Relaxed surfaces of LiBO2 (Pnma)

Miller indices refer to the conventional cell with roughly a = 4.3 Å, b = 3.1 Å, c = 10.9 Å. A slab's termination, or an adsorbate's site, needn't be the most stable one. Unless it was free, the lattice is the bulk crystal's, which may come from another functional.

A (011) slab (16 B, 16 Li and 32 O atoms), relaxed in r2SCAN+rVV10:
64
Lattice="4.3328 0 0 0 11.1615 0 0 0 24.7781" pbc="T T F"
Li 0.898 1.67 7.233
Li 1.269 7.251 7.233
O 3.363 1.992 7.27
O 3.136 7.572 7.27
O 1.54 3.445 7.436
O 0.626 9.026 7.436
B 2.936 3.218 7.459
B 3.564 8.799 7.459
O 3.707 4.352 7.706
O 2.792 9.933 7.706
B 0.759 4.526 7.82
B 1.407 10.107 7.82
O 0.968 0.107 8.283
O 1.199 5.688 8.283
Li 3.357 0.487 8.409
Li 3.142 6.068 8.409
Li 0.943 0.564 10.164
Li 1.223 6.145 10.164
O 3.352 0.953 10.302
O 3.147 6.534 10.302
B 2.919 2.163 10.614
O 1.528 2.369 10.644
B 3.58 7.743 10.614
O 0.639 7.949 10.644
O 3.694 3.274 10.925
O 2.805 8.855 10.925
B 0.752 3.467 10.999
B 1.414 9.047 10.999
O 1.189 4.653 11.391
O 0.978 10.234 11.391
Li 3.12 5.048 11.52
Li 3.379 10.629 11.52
Li 1.212 5.163 13.258
Li 0.954 10.743 13.258
O 3.144 5.558 13.387
O 3.355 11.138 13.387
B 2.919 1.163 13.779
B 3.581 6.744 13.779
O 1.528 1.356 13.853
O 0.638 6.936 13.853
O 3.694 2.261 14.134
O 2.805 7.842 14.134
B 0.752 2.467 14.164
B 1.414 8.048 14.164
O 1.186 3.677 14.477
O 0.981 9.258 14.477
Li 3.109 4.065 14.614
Li 3.39 9.646 14.614
Li 1.19 4.143 16.369
Li 0.976 9.724 16.369
O 3.134 4.523 16.495
O 3.365 10.104 16.495
B 2.925 0.104 16.958
B 3.574 5.685 16.958
O 1.541 0.278 17.072
O 0.626 5.858 17.072
O 3.706 1.185 17.342
B 0.769 1.411 17.32
O 2.793 6.766 17.342
B 1.397 6.992 17.32
O 1.197 2.638 17.508
Li 3.064 2.96 17.545
O 0.969 8.219 17.508
Li 3.435 8.541 17.545

A (010) slab (16 B, 16 Li and 32 O atoms), relaxed in r2SCAN+rVV10:
64
Lattice="4.3328 0 0 0 10.6754 0 0 0 25.4625" pbc="T T F"
O 1.563 2.195 6.679
O 3.729 3.143 6.679
B 2.951 1.995 6.837
B 0.785 3.343 6.837
O 3.378 0.788 7.145
O 1.211 4.55 7.145
Li 0.919 0.471 7.199
Li 3.086 4.867 7.199
Li 1.193 5.655 8.673
O 3.138 6.077 8.663
B 3.573 7.328 8.685
O 0.629 7.534 8.701
O 2.795 8.479 8.701
B 1.406 8.685 8.685
O 0.972 9.936 8.663
Li 3.359 10.358 8.673
O 1.532 2.195 10.069
O 3.699 3.143 10.069
B 2.922 1.991 10.156
B 0.756 3.347 10.156
Li 0.95 0.327 10.3
O 3.353 0.749 10.318
O 1.187 4.589 10.318
Li 3.116 5.011 10.3
Li 1.209 5.656 11.922
O 3.14 6.079 11.91
O 0.973 9.934 11.91
Li 3.376 10.357 11.922
B 3.574 7.327 11.989
O 0.631 7.533 12.033
O 2.798 8.481 12.033
B 1.407 8.686 11.989
O 1.535 2.195 13.429
O 3.702 3.143 13.429
Li 0.957 0.319 13.541
B 2.926 1.99 13.474
B 0.759 3.348 13.474
Li 3.124 5.019 13.541
O 3.359 0.741 13.552
O 1.193 4.597 13.552
O 3.146 6.087 15.145
O 0.98 9.926 15.145
Li 1.217 5.665 15.162
Li 3.383 10.349 15.162
B 3.577 7.329 15.306
B 1.41 8.684 15.306
O 0.634 7.533 15.393
O 2.8 8.48 15.393
Li 0.973 0.317 16.789
O 3.361 0.739 16.8
B 2.927 1.99 16.777
O 1.537 2.196 16.762
O 3.704 3.142 16.762
B 0.76 3.347 16.777
O 1.194 4.598 16.8
Li 3.14 5.02 16.789
Li 1.247 5.809 18.263
O 3.121 6.125 18.318
O 0.955 9.888 18.318
Li 3.413 10.204 18.263
B 3.548 7.333 18.626
B 1.382 8.68 18.626
O 0.604 7.532 18.784
O 2.77 8.481 18.784
